Relaxed point defects in LaO2 (C2/m)

Each is one defect in a periodic cell, named by the atoms that it adds and removes. Nearby atoms may have rearranged, and its site needn't be the most stable one. Unless it was free, the lattice is the bulk crystal's, which may come from another functional.

One interstitial Mg atom (La18MgO36, charge +2), loosely relaxed in r2SCAN:
55
Lattice="5.8886 4.1262 6.6308 4.3272 -6.1893 -6.6146 4.3272 6.1893 -6.6146" pbc="T T T"
O 8.776 2.067 -10.433
O 7.615 2.083 -9.484
O 7.634 -2.063 -9.417
La 6.651 -0.018 -8.12
La 9.956 2.094 -8.143
La 6.623 4.16 -8.133
O 5.341 2.065 -7.914
O 5.52 -2.034 -7.575
O 8.945 0.006 -7.502
O 12.239 2.095 -7.457
O 8.931 4.185 -7.495
O 13.44 4.096 -5.757
O 6.516 -4.134 -5.726
O 6.55 0.082 -5.73
O 9.961 2.095 -5.65
O 6.528 4.06 -5.74
La 5.519 -2.025 -5.109
La 8.898 0.016 -5.058
La 8.838 4.096 -5.102
La 5.51 6.159 -5.087
La 5.444 2.059 -5.048
La 12.265 2.123 -5.007
O 7.829 -2.065 -3.812
O 4.46 -0.01 -3.774
O 7.815 2.078 -3.797
O 4.429 4.127 -3.786
O 11.308 4.248 -3.714
O 7.852 6.172 -3.743
Mg 10.668 6.189 -3.304
O 10.05 4.247 -2.876
O 6.707 -2.064 -2.828
O 3.317 -0.014 -2.817
O 10.11 0.006 -2.81
O 6.673 2.072 -2.838
O 6.689 6.188 -2.796
La 9.087 -2.115 -1.592
La 5.684 0.002 -1.56
La 2.226 2.048 -1.552
La 9.102 2.121 -1.588
La 5.622 4.092 -1.514
La 8.764 6.181 -1.274
O 1.173 -0.035 -0.964
O 8.035 0.003 -1.008
O 4.582 1.99 -0.892
O 7.911 4.084 -0.84
O 9.109 2.1 0.856
O 5.609 4.098 0.958
O 8.987 6.192 1.024
O 5.785 0.002 1.292
La 8.248 0.001 1.297
La 4.476 2.076 1.498
La 7.926 4.075 1.599
O 6.909 6.188 2.823
O 6.97 1.941 2.888
O 5.713 1.944 3.727

One interstitial Mg atom (La18MgO36), loosely relaxed in r2SCAN:
55
Lattice="5.8886 4.1262 6.6308 4.3272 -6.1893 -6.6146 4.3272 6.1893 -6.6146" pbc="T T T"
O 8.844 2.086 -10.443
O 7.736 1.947 -9.451
O 7.664 -2.044 -9.402
La 6.629 4.17 -8.244
La 6.641 0.029 -8.139
La 9.919 2.097 -8.103
O 5.368 2.112 -7.854
O 5.602 -2.026 -7.68
O 8.936 4.195 -7.497
O 8.945 0 -7.44
O 12.072 2.09 -7.247
O 6.522 4.067 -5.77
O 6.519 -4.138 -5.741
O 6.556 0.08 -5.75
O 13.435 4.055 -5.725
O 9.877 2.112 -5.537
La 5.564 -2.026 -5.144
La 5.432 2.081 -5.105
La 8.817 4.155 -5.092
La 5.493 6.138 -5.105
La 8.908 -0.003 -5.03
La 12.224 2.116 -4.937
O 7.808 -2.01 -3.811
O 4.484 -0.045 -3.797
O 7.787 2.089 -3.816
O 4.452 4.12 -3.784
O 7.691 6.032 -3.764
O 11.301 4.391 -3.72
Mg 10.68 6.497 -3.3
O 6.642 2.072 -2.855
O 10.049 4.391 -2.881
O 6.695 -2.091 -2.82
O 3.357 0.049 -2.826
O 10.117 -0.043 -2.801
O 6.595 6.198 -2.764
O 9.493 7.995 -2.707
La 9.136 2.123 -1.66
La 9.05 -2.268 -1.586
La 2.254 2.025 -1.561
La 5.704 0.025 -1.531
La 5.614 4.073 -1.48
La 8.722 6.243 -1.285
O 1.159 -0.05 -0.987
O 8.027 0.018 -1.037
O 4.581 1.997 -0.879
O 7.894 4.041 -0.873
O 9.289 2.103 0.649
O 5.626 4.07 0.991
O 8.994 6.19 1.041
O 5.768 0.055 1.23
La 8.295 0.072 1.291
La 4.485 2.076 1.609
La 7.965 3.923 1.596
O 7.514 1.822 2.71
O 6.92 6.138 2.825

One interstitial Mg atom (La18MgO36, charge -2), loosely relaxed in r2SCAN:
55
Lattice="5.8886 4.1262 6.6308 4.3272 -6.1893 -6.6146 4.3272 6.1893 -6.6146" pbc="T T T"
O 8.834 2.072 -10.402
O 7.703 1.988 -9.429
La 6.465 4.205 -8.214
La 6.643 0.011 -8.117
La 9.825 2.203 -8.01
O 5.626 -2.035 -7.858
O 5.358 2.109 -7.832
O 8.929 -0.052 -7.46
O 12.045 2.089 -7.256
O 8.637 4.229 -7.314
O 6.543 -4.134 -5.715
O 6.554 0.049 -5.724
O 6.389 4.071 -5.697
O 13.393 4.069 -5.705
O 9.881 2.172 -5.494
La 8.985 -0.11 -5.08
La 5.431 2.041 -5.089
La 5.45 6.167 -5.111
La 8.714 4.155 -5.021
La 12.224 2.145 -4.941
La 5.784 -2.046 -4.801
O 8.114 -2.042 -4.208
O 7.778 2.044 -3.81
O 4.462 4.12 -3.825
O 4.484 -0.025 -3.744
O 11.348 4.407 -3.713
O 7.664 6.044 -3.744
Mg 10.674 6.452 -3.361
O 6.622 2.018 -2.858
O 10.08 4.395 -2.891
O 10.122 -0.052 -2.826
O 3.331 0.021 -2.801
O 3.353 4.137 -2.819
O 6.568 6.241 -2.747
O 9.53 7.998 -2.712
O 6.391 -2.083 -2.355
La 8.803 -2.225 -1.759
La 9.198 2.091 -1.677
La 5.679 4.064 -1.555
La 2.229 2.031 -1.546
La 5.653 -0.067 -1.438
La 8.713 6.288 -1.304
O 1.085 -0.014 -0.975
O 8.028 0.057 -1.028
O 8.026 4.031 -1.004
O 4.555 2.037 -0.914
O 9.442 2.089 0.67
O 5.914 4.045 0.781
O 9.005 6.192 1.031
O 5.778 0.007 1.204
La 8.361 0.101 1.278
La 4.592 2.171 1.534
La 8.104 3.893 1.524
O 7.487 1.826 2.649
O 6.935 6.113 2.811

One interstitial Mg atom (La18MgO36, charge -4), loosely relaxed in r2SCAN:
55
Lattice="5.8886 4.1262 6.6308 4.3272 -6.1893 -6.6146 4.3272 6.1893 -6.6146" pbc="T T T"
O 6.606 2.143 -9.435
La 9.814 2.171 -8.17
La 6.498 0.116 -8.109
La 6.307 4.061 -8.061
O 5.601 -2.031 -7.975
O 8.834 0.029 -7.582
O 8.587 4.07 -7.362
O 12.04 2.098 -7.329
O 5.217 1.997 -7.19
O 13.452 4.063 -5.708
O 6.617 -0.003 -5.648
O 9.871 2.081 -5.585
O 6.421 4.092 -5.597
La 8.972 -0.09 -5.115
La 5.565 6.293 -5.11
La 12.209 2.168 -4.959
La 8.731 4.063 -5.036
La 5.395 2.002 -4.937
La 5.884 -2.124 -4.76
O 8.264 -2.118 -4.113
O 4.825 -4.106 -3.945
O 7.819 2.023 -3.76
O 11.154 4.125 -3.827
O 4.484 4.172 -3.837
O 7.815 6.197 -3.762
O 4.459 -0.061 -3.675
Mg 10.648 6.446 -3.582
O 3.266 -0.104 -2.769
O 10.08 -0.047 -2.813
O 6.71 2 -2.751
O 3.356 4.167 -2.845
O 10.086 4.495 -2.846
O 6.69 6.21 -2.767
O 9.875 7.954 -2.494
O 6.44 -2.033 -2.342
La 8.868 -2.187 -1.7
La 2.29 2.043 -1.621
La 9.187 2.05 -1.609
La 5.7 4.143 -1.623
La 5.662 -0.128 -1.363
La 8.805 6.296 -1.241
O 1.108 0.033 -0.967
O 4.663 2.071 -1.015
O 8.064 4.029 -0.968
O 8.065 0.036 -0.92
O 2.424 2.107 0.715
O 5.877 4.226 0.66
O 9.584 2.136 0.756
O 5.6 -0.125 1.131
O 8.904 6.239 1.144
La 4.755 2.235 1.428
La 8.618 0.135 1.467
La 8.1 3.915 1.498
O 7.116 1.927 2.033
O 6.889 6.106 2.82

One interstitial Mg atom (La18MgO36, charge -3, atomic moments summing to 0.9 μB), loosely relaxed in r2SCAN:
55
Lattice="5.8886 4.1262 6.6308 4.3272 -6.1893 -6.6146 4.3272 6.1893 -6.6146" pbc="T T T"
O 6.544 1.997 -9.522
O 7.657 -2.035 -9.431
La 9.865 2.141 -8.253
La 6.519 0.096 -8.102
La 6.355 4.037 -8.119
O 5.663 -2.08 -7.623
O 8.851 0.049 -7.613
O 8.714 4.1 -7.476
O 12.052 2.114 -7.344
O 5.252 2.008 -7.199
O 9.861 2.067 -5.703
O 6.481 4.107 -5.66
O 13.435 4.079 -5.731
O 6.63 0.055 -5.642
La 8.931 0.002 -5.095
La 8.783 4.055 -5.09
La 5.555 6.284 -5.11
La 5.789 -2.131 -5.016
La 12.196 2.174 -4.981
La 5.396 2.049 -4.95
O 4.785 -4.079 -4.026
O 8.173 -2.124 -4.004
O 7.843 2.076 -3.773
O 4.457 4.193 -3.805
O 7.873 6.215 -3.802
O 4.469 -0.035 -3.7
O 10.878 3.608 -3.508
Mg 10.618 6.465 -3.543
O 3.29 -0.077 -2.777
O 10.106 0.007 -2.801
O 6.739 2.055 -2.765
O 9.986 4.535 -2.778
O 6.743 6.203 -2.812
O 6.574 -2.023 -2.562
O 9.894 7.955 -2.42
La 8.994 -2.202 -1.612
La 2.315 2.031 -1.611
La 9.216 2.152 -1.615
La 5.675 4.157 -1.582
La 5.744 -0.097 -1.452
La 8.813 6.283 -1.201
O 1.139 -0.001 -0.987
O 8.1 0.078 -0.989
O 4.715 2.028 -0.984
O 7.951 4.061 -0.871
O 2.466 2.02 0.711
O 9.468 2.21 0.743
O 5.709 4.217 0.761
O 8.906 6.282 1.144
O 5.77 -0.191 1.152
La 8.534 0.174 1.405
La 4.723 2.162 1.459
La 8.025 3.965 1.543
O 7.075 1.976 2.116
O 6.902 6.166 2.816

One interstitial Mg atom (La18MgO36, charge -1, atomic moments summing to 0.9 μB), loosely relaxed in r2SCAN:
55
Lattice="5.8886 4.1262 6.6308 4.3272 -6.1893 -6.6146 4.3272 6.1893 -6.6146" pbc="T T T"
O 8.862 2.085 -10.45
O 7.782 2.005 -9.421
La 6.635 4.131 -8.255
La 6.599 0.041 -8.205
La 9.92 2.101 -8.089
O 5.394 2.103 -7.796
O 5.592 -2.021 -7.686
O 8.942 4.192 -7.485
O 8.927 -0.001 -7.441
O 12.077 2.114 -7.25
O 6.521 -4.131 -5.764
O 6.552 0.074 -5.755
O 13.524 4.049 -5.84
O 6.542 4.069 -5.759
O 9.887 2.113 -5.531
La 5.57 -2.016 -5.157
La 5.433 2.076 -5.12
La 5.518 6.136 -5.133
La 8.892 0.007 -5.03
La 8.857 4.158 -5.027
La 12.234 2.191 -4.937
O 11.589 4.457 -3.882
O 7.803 -2.023 -3.814
O 4.494 -0.045 -3.789
O 7.772 2.069 -3.813
O 4.451 4.137 -3.786
O 7.66 6.095 -3.8
Mg 10.68 6.332 -3.295
O 6.69 -2.089 -2.82
O 3.364 0.032 -2.817
O 10.111 -0.019 -2.803
O 6.634 2.088 -2.845
O 3.335 4.127 -2.789
O 6.584 6.189 -2.769
O 9.77 4.447 -2.718
O 9.516 7.934 -2.692
La 9.123 2.196 -1.661
La 9.072 -2.279 -1.613
La 2.247 2.034 -1.577
La 5.706 0.014 -1.507
La 5.58 4.076 -1.456
La 8.708 6.208 -1.27
O 1.2 -0.058 -1.044
O 8.024 0.021 -1.05
O 4.571 1.996 -0.877
O 7.796 4.028 -0.765
O 9.294 2.135 0.658
O 5.586 4.069 1.042
O 8.998 6.187 1.06
O 5.744 0.042 1.167
La 8.31 0.043 1.279
La 4.501 2.045 1.633
La 7.943 3.916 1.628
O 7.488 1.762 2.695
O 6.916 6.162 2.82

One interstitial Mg atom (La18MgO36, charge +1, atomic moments summing to 0.9 μB), loosely relaxed in r2SCAN:
55
Lattice="5.8886 4.1262 6.6308 4.3272 -6.1893 -6.6146 4.3272 6.1893 -6.6146" pbc="T T T"
O 8.817 2.06 -10.453
O 7.688 2.138 -9.474
La 6.614 -0.015 -8.173
La 9.96 2.097 -8.14
La 6.64 4.13 -8.132
O 5.364 2.058 -7.851
O 5.504 -2.033 -7.584
O 8.926 0.008 -7.502
O 12.245 2.104 -7.472
O 8.947 4.187 -7.479
O 13.529 4.097 -5.862
O 6.513 -4.124 -5.758
O 6.544 0.073 -5.732
O 6.545 4.062 -5.728
O 9.971 2.101 -5.647
La 5.517 -2.015 -5.115
La 8.892 0.025 -5.062
La 5.435 2.053 -5.068
La 5.533 6.157 -5.107
La 12.28 2.184 -5.011
La 8.867 4.092 -5.044
O 11.609 4.345 -3.874
O 7.813 -2.072 -3.818
O 4.471 -0.01 -3.769
O 11.235 0.018 -3.793
O 7.8 2.051 -3.794
O 4.431 4.143 -3.79
O 7.789 6.226 -3.76
Mg 10.673 6.048 -3.297
O 6.694 -2.06 -2.829
O 3.328 -0.023 -2.81
O 10.106 0.025 -2.809
O 6.665 2.091 -2.828
O 3.311 4.106 -2.804
O 6.653 6.173 -2.788
O 9.746 4.342 -2.721
La 9.103 -2.123 -1.623
La 2.228 2.054 -1.57
La 9.082 2.187 -1.586
La 5.693 -0.004 -1.534
La 5.585 4.093 -1.488
La 8.756 6.149 -1.272
O 1.21 -0.042 -1.021
O 8.034 -0.002 -1.014
O 4.576 1.987 -0.882
O 7.814 4.083 -0.743
O 9.111 2.119 0.871
O 5.573 4.089 1.009
O 8.985 6.181 1.032
O 5.773 -0.006 1.243
La 8.273 -0.03 1.291
La 4.482 2.055 1.511
La 7.899 4.073 1.63
O 6.975 1.857 2.894
O 5.717 1.859 3.729
